Relaxed structures from a DFT study of these cases:
- a 2-atom Co cluster on Ta(110)
- a single Co adatom on Ta(110)
- a 3-atom Co cluster on Ta(110)
- a 4-atom Co cluster on Ta(110)
- a 5-atom Co cluster on Ta(110)
- a 6-atom Co cluster on Ta(110)

They can include metastable forms and reference structures, such as a clean host or a free molecule. Learned potentials proposed many of the starting structures, and made any amorphous part.

A slab (CoTa96, net moment 1.5 μB), relaxed in r2SCAN+rVV10 with the first 48 atoms held:
97
Lattice="11.4114 -8.0691 0 7.6076 10.7588 0 0 0 25.5" pbc="T T F"
Ta 7.608 -5.379 2
Ta 10.46 -5.379 2
Ta 3.804 -2.69 2
Ta 6.657 -2.69 2
Ta 9.51 -2.69 2
Ta 12.362 -2.69 2
Ta 0 0 2
Ta 2.853 0 2
Ta 5.706 0 2
Ta 8.559 0 2
Ta 11.411 0 2
Ta 14.264 0 2
Ta 1.902 2.69 2
Ta 4.755 2.69 2
Ta 7.608 2.69 2
Ta 10.46 2.69 2
Ta 13.313 2.69 2
Ta 16.166 2.69 2
Ta 3.804 5.379 2
Ta 6.657 5.379 2
Ta 9.51 5.379 2
Ta 12.362 5.379 2
Ta 5.706 8.069 2
Ta 8.559 8.069 2
Ta 9.51 -6.724 4.329
Ta 5.706 -4.035 4.329
Ta 8.559 -4.035 4.329
Ta 11.411 -4.035 4.329
Ta 1.902 -1.345 4.329
Ta 4.755 -1.345 4.329
Ta 7.608 -1.345 4.329
Ta 10.46 -1.345 4.329
Ta 13.313 -1.345 4.329
Ta 0.951 1.345 4.329
Ta 3.804 1.345 4.329
Ta 6.657 1.345 4.329
Ta 9.51 1.345 4.329
Ta 12.362 1.345 4.329
Ta 15.215 1.345 4.329
Ta 2.853 4.035 4.329
Ta 5.706 4.035 4.329
Ta 8.559 4.035 4.329
Ta 11.411 4.035 4.329
Ta 14.264 4.035 4.329
Ta 4.755 6.724 4.329
Ta 7.608 6.724 4.329
Ta 10.46 6.724 4.329
Ta 6.657 9.414 4.329
Ta 10.482 -5.349 6.604
Ta 6.656 -2.694 6.648
Ta 9.507 -2.688 6.642
Ta 12.362 -2.69 6.64
Ta 2.849 -0.002 6.648
Ta 5.704 -0.002 6.643
Ta 8.559 0 6.637
Ta 11.409 0.002 6.642
Ta 14.243 -0.03 6.604
Ta 1.904 2.688 6.642
Ta 4.754 2.69 6.637
Ta 7.609 2.692 6.643
Ta 10.464 2.692 6.648
Ta 16.166 2.69 6.625
Ta 3.807 5.378 6.642
Ta 6.658 5.384 6.648
Ta 9.512 5.383 6.649
Ta 11.409 8.066 6.649
Ta 11.407 -8.065 6.661
Ta 7.613 -5.383 6.661
Ta 17.112 0.003 6.661
Ta 13.318 2.686 6.661
Ta 12.367 5.377 6.658
Ta 8.554 8.072 6.658
Ta 9.565 -6.646 8.854
Ta 8.534 -4.013 8.899
Ta 11.418 -4.026 8.878
Ta 13.307 -1.353 8.878
Ta 4.758 -1.339 8.871
Ta 7.613 -1.343 8.876
Ta 10.457 -1.342 8.874
Ta 0.979 1.329 8.898
Ta 3.804 1.35 8.876
Ta 6.657 1.345 8.875
Ta 9.51 1.34 8.876
Ta 15.16 1.267 8.854
Ta 12.334 1.361 8.899
Ta 2.857 4.032 8.874
Ta 5.701 4.033 8.876
Ta 8.555 4.029 8.871
Ta 11.407 4.046 8.888
Ta 4.779 6.703 8.898
Ta 7.62 6.724 8.888
Ta 10.46 6.724 8.89
Ta 13.301 6.725 8.887
Ta 9.514 9.403 8.888
Ta 18.008 1.387 8.952
Ta 14.325 3.992 8.952
Co 16.167 2.689 10.575

A slab (CoTa96, net moment 0.5 μB), relaxed in RPBE with the first 48 atoms held:
97
Lattice="11.5673 -8.1793 0 7.7115 10.9058 0 0 0 25.8483" pbc="T T F"
Ta 7.712 -5.453 2.027
Ta 10.603 -5.452 2.027
Ta 3.856 -2.727 2.027
Ta 6.748 -2.727 2.027
Ta 9.64 -2.727 2.027
Ta 12.531 -2.727 2.027
Ta 0 0 2.027
Ta 2.892 0 2.027
Ta 5.784 0 2.027
Ta 8.676 0 2.027
Ta 11.567 0 2.027
Ta 14.459 0 2.027
Ta 1.928 2.727 2.027
Ta 4.82 2.727 2.027
Ta 7.712 2.727 2.027
Ta 10.603 2.727 2.027
Ta 13.495 2.727 2.027
Ta 16.387 2.727 2.027
Ta 3.856 5.452 2.027
Ta 6.748 5.452 2.027
Ta 9.64 5.452 2.027
Ta 12.531 5.452 2.027
Ta 5.784 8.179 2.027
Ta 8.676 8.179 2.027
Ta 9.64 -6.816 4.388
Ta 5.784 -4.09 4.388
Ta 8.676 -4.09 4.388
Ta 11.567 -4.09 4.388
Ta 1.928 -1.363 4.388
Ta 4.82 -1.363 4.388
Ta 7.712 -1.363 4.388
Ta 10.603 -1.363 4.388
Ta 13.495 -1.363 4.388
Ta 0.964 1.363 4.388
Ta 3.856 1.363 4.388
Ta 6.748 1.363 4.388
Ta 9.64 1.363 4.388
Ta 12.531 1.363 4.388
Ta 15.423 1.363 4.388
Ta 2.892 4.09 4.388
Ta 5.784 4.09 4.388
Ta 8.676 4.09 4.388
Ta 11.567 4.09 4.388
Ta 14.459 4.09 4.388
Ta 4.82 6.816 4.388
Ta 7.712 6.816 4.388
Ta 10.603 6.816 4.388
Ta 6.748 9.542 4.388
Ta 10.618 -5.432 6.704
Ta 6.746 -2.728 6.739
Ta 9.637 -2.726 6.735
Ta 12.531 -2.726 6.733
Ta 2.891 -0.002 6.739
Ta 5.783 -0.001 6.733
Ta 8.677 -0.001 6.729
Ta 11.566 0.002 6.735
Ta 14.444 -0.021 6.704
Ta 1.93 2.724 6.735
Ta 4.819 2.727 6.729
Ta 7.712 2.727 6.733
Ta 10.604 2.728 6.739
Ta 16.387 2.726 6.696
Ta 3.858 5.452 6.735
Ta 6.749 5.455 6.739
Ta 9.642 5.456 6.74
Ta 11.565 8.176 6.74
Ta 17.349 0.004 6.752
Ta 13.499 2.726 6.752
Ta 19.275 2.727 6.752
Ta 12.537 5.449 6.751
Ta 15.425 5.449 6.752
Ta 8.67 8.183 6.751
Ta 9.66 -6.787 8.973
Ta 8.647 -4.064 9.002
Ta 11.566 -4.091 8.982
Ta 4.824 -1.356 8.982
Ta 7.715 -1.359 8.986
Ta 10.603 -1.363 8.985
Ta 13.496 -1.362 8.982
Ta 0.998 1.345 9.002
Ta 15.402 1.334 8.973
Ta 3.859 1.368 8.986
Ta 6.748 1.363 8.986
Ta 9.636 1.359 8.986
Ta 12.497 1.382 9.002
Ta 2.892 4.089 8.985
Ta 5.78 4.085 8.986
Ta 8.671 4.083 8.982
Ta 11.559 4.1 9
Ta 4.848 6.79 9.002
Ta 7.724 6.812 9
Ta 10.604 6.816 9.001
Ta 13.483 6.821 9
Ta 9.648 9.532 9
Ta 18.276 1.391 9.069
Ta 14.498 4.062 9.069
Co 16.386 2.727 10.665

A slab (Co2Ta96, net moment 2.6 μB), relaxed in r2SCAN+rVV10 with the first 48 atoms held:
98
Lattice="11.4114 -8.0691 0 7.6076 10.7588 0 0 0 25.5" pbc="T T F"
Ta 7.608 -5.379 2
Ta 10.46 -5.379 2
Ta 3.804 -2.69 2
Ta 6.657 -2.69 2
Ta 9.51 -2.69 2
Ta 12.362 -2.69 2
Ta 0 0 2
Ta 2.853 0 2
Ta 5.706 0 2
Ta 8.559 0 2
Ta 11.411 0 2
Ta 14.264 0 2
Ta 1.902 2.69 2
Ta 4.755 2.69 2
Ta 7.608 2.69 2
Ta 10.46 2.69 2
Ta 13.313 2.69 2
Ta 16.166 2.69 2
Ta 3.804 5.379 2
Ta 6.657 5.379 2
Ta 9.51 5.379 2
Ta 12.362 5.379 2
Ta 5.706 8.069 2
Ta 8.559 8.069 2
Ta 9.51 -6.724 4.329
Ta 5.706 -4.035 4.329
Ta 8.559 -4.035 4.329
Ta 11.411 -4.035 4.329
Ta 1.902 -1.345 4.329
Ta 4.755 -1.345 4.329
Ta 7.608 -1.345 4.329
Ta 10.46 -1.345 4.329
Ta 13.313 -1.345 4.329
Ta 0.951 1.345 4.329
Ta 3.804 1.345 4.329
Ta 6.657 1.345 4.329
Ta 9.51 1.345 4.329
Ta 12.362 1.345 4.329
Ta 15.215 1.345 4.329
Ta 2.853 4.035 4.329
Ta 5.706 4.035 4.329
Ta 8.559 4.035 4.329
Ta 11.411 4.035 4.329
Ta 14.264 4.035 4.329
Ta 4.755 6.724 4.329
Ta 7.608 6.724 4.329
Ta 10.46 6.724 4.329
Ta 6.657 9.414 4.329
Ta 11.425 -8.045 6.626
Ta 10.479 -5.35 6.603
Ta 6.653 -2.695 6.646
Ta 9.508 -2.687 6.634
Ta 12.361 -2.685 6.635
Ta 2.852 -0.007 6.645
Ta 5.704 -0.001 6.635
Ta 8.56 0.002 6.635
Ta 11.413 0.007 6.645
Ta 14.251 -0.024 6.626
Ta 17.115 0.004 6.635
Ta 1.903 2.686 6.635
Ta 4.756 2.687 6.634
Ta 7.611 2.695 6.646
Ta 16.168 2.686 6.634
Ta 3.785 5.35 6.603
Ta 11.407 8.062 6.65
Ta 10.465 2.697 6.65
Ta 13.322 2.687 6.671
Ta 6.656 5.387 6.661
Ta 9.508 5.385 6.657
Ta 12.364 5.374 6.657
Ta 15.216 5.372 6.66
Ta 8.55 8.072 6.671
Ta 9.538 -6.643 8.847
Ta 4.724 6.639 8.847
Ta 8.536 -4.01 8.891
Ta 11.414 -4.024 8.873
Ta 4.76 -1.338 8.865
Ta 7.615 -1.343 8.874
Ta 10.461 -1.348 8.871
Ta 13.289 -1.339 8.896
Ta 0.976 1.341 8.897
Ta 3.804 1.347 8.871
Ta 6.65 1.343 8.874
Ta 9.504 1.338 8.865
Ta 15.2 1.269 8.922
Ta 12.341 1.366 8.905
Ta 18.086 1.422 8.923
Ta 2.849 4.024 8.874
Ta 5.728 4.009 8.89
Ta 8.563 4.038 8.887
Ta 11.408 4.045 8.893
Ta 10.463 6.713 8.892
Ta 13.309 6.723 8.887
Ta 9.531 9.393 8.905
Ta 14.309 4.003 8.958
Ta 7.561 6.758 8.959
Co 16.951 0.087 10.651
Co 16.32 2.612 10.65

A slab (Co2Ta96, net moment 2.9 μB), relaxed in r2SCAN+rVV10 with the first 48 atoms held:
98
Lattice="11.4114 -8.0691 0 7.6076 10.7588 0 0 0 25.5" pbc="T T F"
Ta 7.608 -5.379 2
Ta 10.46 -5.379 2
Ta 3.804 -2.69 2
Ta 6.657 -2.69 2
Ta 9.51 -2.69 2
Ta 12.362 -2.69 2
Ta 0 0 2
Ta 2.853 0 2
Ta 5.706 0 2
Ta 8.559 0 2
Ta 11.411 0 2
Ta 14.264 0 2
Ta 1.902 2.69 2
Ta 4.755 2.69 2
Ta 7.608 2.69 2
Ta 10.46 2.69 2
Ta 13.313 2.69 2
Ta 16.166 2.69 2
Ta 3.804 5.379 2
Ta 6.657 5.379 2
Ta 9.51 5.379 2
Ta 12.362 5.379 2
Ta 5.706 8.069 2
Ta 8.559 8.069 2
Ta 9.51 -6.724 4.329
Ta 5.706 -4.035 4.329
Ta 8.559 -4.035 4.329
Ta 11.411 -4.035 4.329
Ta 1.902 -1.345 4.329
Ta 4.755 -1.345 4.329
Ta 7.608 -1.345 4.329
Ta 10.46 -1.345 4.329
Ta 13.313 -1.345 4.329
Ta 0.951 1.345 4.329
Ta 3.804 1.345 4.329
Ta 6.657 1.345 4.329
Ta 9.51 1.345 4.329
Ta 12.362 1.345 4.329
Ta 15.215 1.345 4.329
Ta 2.853 4.035 4.329
Ta 5.706 4.035 4.329
Ta 8.559 4.035 4.329
Ta 11.411 4.035 4.329
Ta 14.264 4.035 4.329
Ta 4.755 6.724 4.329
Ta 7.608 6.724 4.329
Ta 10.46 6.724 4.329
Ta 6.657 9.414 4.329
Ta 7.612 -5.382 6.642
Ta 10.462 -5.375 6.643
Ta 3.799 -2.687 6.642
Ta 6.638 -2.716 6.607
Ta 0 0 6.64
Ta 2.856 0.003 6.643
Ta 8.536 -0.032 6.587
Ta 1.905 2.694 6.647
Ta 10.483 2.722 6.586
Ta 16.163 2.687 6.643
Ta 12.382 5.406 6.607
Ta 5.702 8.065 6.647
Ta 8.557 8.065 6.643
Ta 9.508 -2.692 6.655
Ta 12.358 -2.683 6.661
Ta 5.704 -0.003 6.654
Ta 11.401 0.006 6.673
Ta 14.256 0.001 6.661
Ta 4.763 2.688 6.661
Ta 7.618 2.683 6.673
Ta 13.315 2.692 6.654
Ta 3.804 5.38 6.655
Ta 6.661 5.372 6.661
Ta 9.511 5.382 6.655
Ta 9.509 1.345 8.804
Ta 9.505 -6.721 8.876
Ta 8.584 -4.056 8.899
Ta 5.706 -4.034 8.876
Ta 11.421 -4.032 8.891
Ta 7.551 -1.425 8.865
Ta 13.325 -1.354 8.898
Ta 1.907 -1.348 8.876
Ta 4.726 -1.328 8.898
Ta 0.946 1.336 8.869
Ta 15.216 1.336 8.89
Ta 3.803 1.354 8.89
Ta 2.85 4.029 8.884
Ta 5.694 4.044 8.898
Ta 14.294 4.018 8.899
Ta 11.469 4.116 8.864
Ta 4.758 6.73 8.884
Ta 7.598 6.722 8.891
Ta 10.435 6.747 8.899
Ta 6.662 9.422 8.869
Ta 10.417 -1.332 8.965
Ta 6.685 1.309 8.966
Ta 12.334 1.381 8.966
Ta 8.602 4.021 8.965
Co 8.58 0.035 10.607
Co 10.441 2.657 10.606

A slab (Co2Ta96, net moment 1.5 μB), relaxed in RPBE with the first 48 atoms held:
98
Lattice="11.5673 -8.1793 0 7.7115 10.9058 0 0 0 25.8483" pbc="T T F"
Ta 7.712 -5.453 2.027
Ta 10.603 -5.452 2.027
Ta 3.856 -2.727 2.027
Ta 6.748 -2.727 2.027
Ta 9.64 -2.727 2.027
Ta 12.531 -2.727 2.027
Ta 0 0 2.027
Ta 2.892 0 2.027
Ta 5.784 0 2.027
Ta 8.676 0 2.027
Ta 11.567 0 2.027
Ta 14.459 0 2.027
Ta 1.928 2.727 2.027
Ta 4.82 2.727 2.027
Ta 7.712 2.727 2.027
Ta 10.603 2.727 2.027
Ta 13.495 2.727 2.027
Ta 16.387 2.727 2.027
Ta 3.856 5.452 2.027
Ta 6.748 5.452 2.027
Ta 9.64 5.452 2.027
Ta 12.531 5.452 2.027
Ta 5.784 8.179 2.027
Ta 8.676 8.179 2.027
Ta 9.64 -6.816 4.388
Ta 5.784 -4.09 4.388
Ta 8.676 -4.09 4.388
Ta 11.567 -4.09 4.388
Ta 1.928 -1.363 4.388
Ta 4.82 -1.363 4.388
Ta 7.712 -1.363 4.388
Ta 10.603 -1.363 4.388
Ta 13.495 -1.363 4.388
Ta 0.964 1.363 4.388
Ta 3.856 1.363 4.388
Ta 6.748 1.363 4.388
Ta 9.64 1.363 4.388
Ta 12.531 1.363 4.388
Ta 15.423 1.363 4.388
Ta 2.892 4.09 4.388
Ta 5.784 4.09 4.388
Ta 8.676 4.09 4.388
Ta 11.567 4.09 4.388
Ta 14.459 4.09 4.388
Ta 4.82 6.816 4.388
Ta 7.712 6.816 4.388
Ta 10.603 6.816 4.388
Ta 6.748 9.542 4.388
Ta 10.617 -5.432 6.708
Ta 6.745 -2.729 6.739
Ta 9.635 -2.728 6.73
Ta 12.529 -2.725 6.732
Ta 0.012 0.019 6.724
Ta 2.894 -0.004 6.738
Ta 5.782 0.001 6.728
Ta 8.677 -0.001 6.728
Ta 11.566 0.004 6.738
Ta 14.448 -0.019 6.724
Ta 17.35 0.003 6.705
Ta 1.93 2.725 6.732
Ta 4.824 2.728 6.73
Ta 7.714 2.729 6.739
Ta 10.605 2.732 6.744
Ta 16.388 2.724 6.706
Ta 3.842 5.432 6.708
Ta 11.566 8.174 6.744
Ta 13.503 2.726 6.763
Ta 12.533 5.449 6.751
Ta 15.422 5.447 6.751
Ta 6.749 5.458 6.751
Ta 9.637 5.457 6.752
Ta 8.668 8.18 6.763
Ta 9.65 -6.786 8.987
Ta 8.646 -4.07 9.002
Ta 11.567 -4.091 8.982
Ta 1.964 -1.39 9.008
Ta 4.831 -1.353 8.982
Ta 7.719 -1.36 8.989
Ta 10.598 -1.368 8.984
Ta 13.465 -1.352 9.001
Ta 15.415 1.336 9.032
Ta 0.994 1.353 9.001
Ta 3.86 1.369 8.984
Ta 6.74 1.361 8.989
Ta 9.627 1.354 8.982
Ta 12.496 1.39 9.008
Ta 18.323 1.39 9.033
Ta 2.893 4.091 8.982
Ta 5.812 4.069 9.001
Ta 8.683 4.087 9.001
Ta 11.563 4.102 9.009
Ta 4.811 6.786 8.986
Ta 10.608 6.804 9.009
Ta 13.487 6.818 9.001
Ta 14.492 4.076 9.077
Ta 7.677 6.829 9.078
Co 17.236 0.06 10.739
Co 16.51 2.658 10.737

A slab (Co3Ta96, net moment 3.5 μB), relaxed in r2SCAN+rVV10 with the first 48 atoms held:
99
Lattice="11.4114 -8.0691 0 7.6076 10.7588 0 0 0 25.5" pbc="T T F"
Ta 7.608 -5.379 2
Ta 10.46 -5.379 2
Ta 3.804 -2.69 2
Ta 6.657 -2.69 2
Ta 9.51 -2.69 2
Ta 12.362 -2.69 2
Ta 0 0 2
Ta 2.853 0 2
Ta 5.706 0 2
Ta 8.559 0 2
Ta 11.411 0 2
Ta 14.264 0 2
Ta 1.902 2.69 2
Ta 4.755 2.69 2
Ta 7.608 2.69 2
Ta 10.46 2.69 2
Ta 13.313 2.69 2
Ta 16.166 2.69 2
Ta 3.804 5.379 2
Ta 6.657 5.379 2
Ta 9.51 5.379 2
Ta 12.362 5.379 2
Ta 5.706 8.069 2
Ta 8.559 8.069 2
Ta 9.51 -6.724 4.329
Ta 5.706 -4.035 4.329
Ta 8.559 -4.035 4.329
Ta 11.411 -4.035 4.329
Ta 1.902 -1.345 4.329
Ta 4.755 -1.345 4.329
Ta 7.608 -1.345 4.329
Ta 10.46 -1.345 4.329
Ta 13.313 -1.345 4.329
Ta 0.951 1.345 4.329
Ta 3.804 1.345 4.329
Ta 6.657 1.345 4.329
Ta 9.51 1.345 4.329
Ta 12.362 1.345 4.329
Ta 15.215 1.345 4.329
Ta 2.853 4.035 4.329
Ta 5.706 4.035 4.329
Ta 8.559 4.035 4.329
Ta 11.411 4.035 4.329
Ta 14.264 4.035 4.329
Ta 4.755 6.724 4.329
Ta 7.608 6.724 4.329
Ta 10.46 6.724 4.329
Ta 6.657 9.414 4.329
Ta 10.473 -5.362 6.632
Ta 6.651 -2.695 6.65
Ta 9.504 -2.691 6.641
Ta 12.359 -2.687 6.638
Ta 0.012 0.017 6.608
Ta 5.703 -0.005 6.642
Ta 8.56 -0.001 6.636
Ta 11.411 0.005 6.641
Ta 14.252 -0.017 6.632
Ta 1.921 2.713 6.604
Ta 4.761 2.686 6.635
Ta 7.611 2.694 6.642
Ta 10.463 2.697 6.65
Ta 16.168 2.688 6.647
Ta 3.788 5.354 6.604
Ta 5.694 8.053 6.608
Ta 2.853 -0.004 6.655
Ta 13.321 2.692 6.671
Ta 6.66 5.381 6.655
Ta 9.511 5.388 6.66
Ta 12.365 5.378 6.66
Ta 15.216 5.372 6.671
Ta 8.552 8.074 6.684
Ta 11.404 8.065 6.66
Ta 1.019 1.404 8.848
Ta 4.721 6.641 8.848
Ta 9.538 -6.682 8.926
Ta 5.7 -4.028 8.896
Ta 8.528 -4.01 8.902
Ta 11.391 -4.017 8.898
Ta 4.754 -1.35 8.886
Ta 10.47 -1.351 8.873
Ta 7.616 -1.334 8.869
Ta 13.29 -1.332 8.898
Ta 3.839 1.333 8.889
Ta 6.653 1.348 8.877
Ta 9.502 1.334 8.869
Ta 15.185 1.304 8.926
Ta 12.329 1.365 8.902
Ta 2.853 4.034 8.872
Ta 5.729 4.005 8.889
Ta 8.564 4.038 8.887
Ta 11.404 4.038 8.896
Ta 10.48 6.711 8.903
Ta 6.663 9.409 8.894
Ta 1.891 -1.323 8.963
Ta 14.279 4.024 8.961
Ta 7.583 6.728 8.963
Co 11.269 -7.922 10.658
Co 16.931 0.085 10.658
Co 16.383 2.536 10.721

A slab (Co3Ta96, net moment 4.9 μB), relaxed in r2SCAN+rVV10 with the first 48 atoms held:
99
Lattice="11.4114 -8.0691 0 7.6076 10.7588 0 0 0 25.5" pbc="T T F"
Ta 7.608 -5.379 2
Ta 10.46 -5.379 2
Ta 3.804 -2.69 2
Ta 6.657 -2.69 2
Ta 9.51 -2.69 2
Ta 12.362 -2.69 2
Ta 0 0 2
Ta 2.853 0 2
Ta 5.706 0 2
Ta 8.559 0 2
Ta 11.411 0 2
Ta 14.264 0 2
Ta 1.902 2.69 2
Ta 4.755 2.69 2
Ta 7.608 2.69 2
Ta 10.46 2.69 2
Ta 13.313 2.69 2
Ta 16.166 2.69 2
Ta 3.804 5.379 2
Ta 6.657 5.379 2
Ta 9.51 5.379 2
Ta 12.362 5.379 2
Ta 5.706 8.069 2
Ta 8.559 8.069 2
Ta 9.51 -6.724 4.329
Ta 5.706 -4.035 4.329
Ta 8.559 -4.035 4.329
Ta 11.411 -4.035 4.329
Ta 1.902 -1.345 4.329
Ta 4.755 -1.345 4.329
Ta 7.608 -1.345 4.329
Ta 10.46 -1.345 4.329
Ta 13.313 -1.345 4.329
Ta 0.951 1.345 4.329
Ta 3.804 1.345 4.329
Ta 6.657 1.345 4.329
Ta 9.51 1.345 4.329
Ta 12.362 1.345 4.329
Ta 15.215 1.345 4.329
Ta 2.853 4.035 4.329
Ta 5.706 4.035 4.329
Ta 8.559 4.035 4.329
Ta 11.411 4.035 4.329
Ta 14.264 4.035 4.329
Ta 4.755 6.724 4.329
Ta 7.608 6.724 4.329
Ta 10.46 6.724 4.329
Ta 6.657 9.414 4.329
Ta 10.478 -5.356 6.63
Ta 9.497 -2.692 6.647
Ta 12.355 -2.696 6.64
Ta 0 0 6.647
Ta 2.846 -0.006 6.644
Ta 8.553 -0.003 6.64
Ta 11.406 -0.003 6.635
Ta 14.241 -0.03 6.596
Ta 17.098 -0.017 6.625
Ta 1.921 2.707 6.625
Ta 4.778 2.72 6.596
Ta 7.613 2.693 6.635
Ta 10.466 2.693 6.64
Ta 16.173 2.696 6.645
Ta 3.804 5.379 6.636
Ta 6.664 5.386 6.64
Ta 9.522 5.382 6.648
Ta 8.541 8.046 6.63
Ta 7.615 -5.378 6.675
Ta 6.647 -2.693 6.659
Ta 5.696 -0.003 6.668
Ta 13.323 2.693 6.668
Ta 12.372 5.383 6.659
Ta 11.404 8.068 6.675
Ta 15.122 1.266 8.847
Ta 3.896 1.423 8.847
Ta 9.587 -6.636 8.934
Ta 5.706 -4.035 8.895
Ta 8.534 -4.007 8.923
Ta 11.392 -4.015 8.903
Ta 14.255 -4.023 8.896
Ta 13.312 -1.356 8.874
Ta 7.596 -1.343 8.878
Ta 10.457 -1.338 8.865
Ta 6.691 1.344 8.897
Ta 9.509 1.345 8.877
Ta 12.328 1.346 8.897
Ta 17.975 1.338 8.923
Ta 1.044 1.351 8.923
Ta 5.707 4.046 8.874
Ta 8.562 4.029 8.865
Ta 11.423 4.033 8.878
Ta 4.765 6.713 8.895
Ta 7.628 6.705 8.903
Ta 10.485 6.697 8.923
Ta 9.433 9.326 8.934
Ta 4.681 -1.303 8.965
Ta 14.339 3.992 8.965
Co 2.652 0.148 10.63
Co 16.366 2.543 10.628
Co 7.61 10.755 10.77

A slab (Co3Ta96, net moment 2.8 μB), relaxed in RPBE with the first 48 atoms held:
99
Lattice="11.5673 -8.1793 0 7.7115 10.9058 0 0 0 25.8483" pbc="T T F"
Ta 7.712 -5.453 2.027
Ta 10.603 -5.452 2.027
Ta 3.856 -2.727 2.027
Ta 6.748 -2.727 2.027
Ta 9.64 -2.727 2.027
Ta 12.531 -2.727 2.027
Ta 0 0 2.027
Ta 2.892 0 2.027
Ta 5.784 0 2.027
Ta 8.676 0 2.027
Ta 11.567 0 2.027
Ta 14.459 0 2.027
Ta 1.928 2.727 2.027
Ta 4.82 2.727 2.027
Ta 7.712 2.727 2.027
Ta 10.603 2.727 2.027
Ta 13.495 2.727 2.027
Ta 16.387 2.727 2.027
Ta 3.856 5.452 2.027
Ta 6.748 5.452 2.027
Ta 9.64 5.452 2.027
Ta 12.531 5.452 2.027
Ta 5.784 8.179 2.027
Ta 8.676 8.179 2.027
Ta 9.64 -6.816 4.388
Ta 5.784 -4.09 4.388
Ta 8.676 -4.09 4.388
Ta 11.567 -4.09 4.388
Ta 1.928 -1.363 4.388
Ta 4.82 -1.363 4.388
Ta 7.712 -1.363 4.388
Ta 10.603 -1.363 4.388
Ta 13.495 -1.363 4.388
Ta 0.964 1.363 4.388
Ta 3.856 1.363 4.388
Ta 6.748 1.363 4.388
Ta 9.64 1.363 4.388
Ta 12.531 1.363 4.388
Ta 15.423 1.363 4.388
Ta 2.892 4.09 4.388
Ta 5.784 4.09 4.388
Ta 8.676 4.09 4.388
Ta 11.567 4.09 4.388
Ta 14.459 4.09 4.388
Ta 4.82 6.816 4.388
Ta 7.712 6.816 4.388
Ta 10.603 6.816 4.388
Ta 6.748 9.542 4.388
Ta 10.613 -5.438 6.727
Ta 6.742 -2.733 6.743
Ta 9.633 -2.728 6.734
Ta 12.525 -2.722 6.73
Ta 0.013 0.017 6.686
Ta 2.891 -0.002 6.747
Ta 5.78 -0.003 6.733
Ta 8.676 0 6.727
Ta 11.567 0.007 6.734
Ta 14.448 -0.014 6.727
Ta 1.942 2.747 6.706
Ta 4.824 2.723 6.73
Ta 7.713 2.731 6.733
Ta 10.607 2.734 6.743
Ta 16.391 2.724 6.727
Ta 3.841 5.433 6.706
Ta 6.75 5.455 6.747
Ta 5.771 8.162 6.686
Ta 13.505 2.728 6.763
Ta 15.425 5.443 6.763
Ta 9.638 5.46 6.753
Ta 12.532 5.452 6.75
Ta 8.67 8.183 6.775
Ta 11.56 8.179 6.752
Ta 9.655 -6.796 9.05
Ta 8.64 -4.068 9.01
Ta 11.544 -4.065 9.001
Ta 14.456 -4.087 8.982
Ta 4.826 -1.368 9
Ta 7.717 -1.352 8.982
Ta 10.604 -1.363 8.984
Ta 13.464 -1.349 9.001
Ta 3.887 1.349 8.999
Ta 15.41 1.341 9.05
Ta 1.003 1.404 8.982
Ta 6.744 1.366 8.987
Ta 9.631 1.354 8.982
Ta 12.499 1.39 9.01
Ta 5.807 4.065 8.999
Ta 8.682 4.085 9
Ta 11.565 4.101 9.007
Ta 4.794 6.766 8.982
Ta 10.613 6.809 9.015
Ta 13.484 6.814 9.007
Ta 6.763 9.532 8.992
Ta 1.939 -1.343 9.074
Ta 14.471 4.081 9.079
Ta 7.696 6.799 9.074
Co 17.213 0.106 10.734
Co 19.133 2.822 10.735
Co 16.586 2.585 10.849
